Relaxed surfaces of LiBiO2 (Iba2)

Miller indices refer to the conventional cell with roughly a = 18.2 Å, b = 5.2 Å, c = 4.9 Å. A slab's termination, or an adsorbate's site, needn't be the most stable one. Unless it was free, the lattice is the bulk crystal's, which may come from another functional.

A (100) slab (8 Bi, 8 Li and 16 O atoms), relaxed in r2SCAN:
32
Lattice="4.8752 0 0 0 5.2478 0 0 0 29.8611" pbc="T T F"
O 2.704 0.824 7.291
O 0.266 4.424 7.291
Bi 4.822 1.255 7.363
Bi 2.384 3.993 7.363
O 0.008 1.337 9.394
O 2.445 3.911 9.394
Li 1.218 0.001 10.245
Li 3.656 5.247 10.245
Li 1.223 2.622 10.251
Li 3.66 2.625 10.251
O 2.444 1.322 11.105
O 0.006 3.926 11.105
Bi 2.406 1.265 13.145
Bi 4.844 3.982 13.145
O 0.289 0.817 13.268
O 2.727 4.431 13.268
O 2.727 1.807 16.593
O 0.289 3.441 16.593
Bi 4.844 1.358 16.716
Bi 2.406 3.889 16.716
O 0.006 1.302 18.756
O 2.444 3.946 18.756
Li 3.66 0.002 19.61
Li 1.218 2.625 19.616
Li 3.656 2.623 19.616
Li 1.223 5.246 19.61
O 2.445 1.287 20.467
O 0.008 3.961 20.467
Bi 2.384 1.369 22.498
Bi 4.822 3.879 22.498
O 0.266 1.8 22.57
O 2.704 3.448 22.57
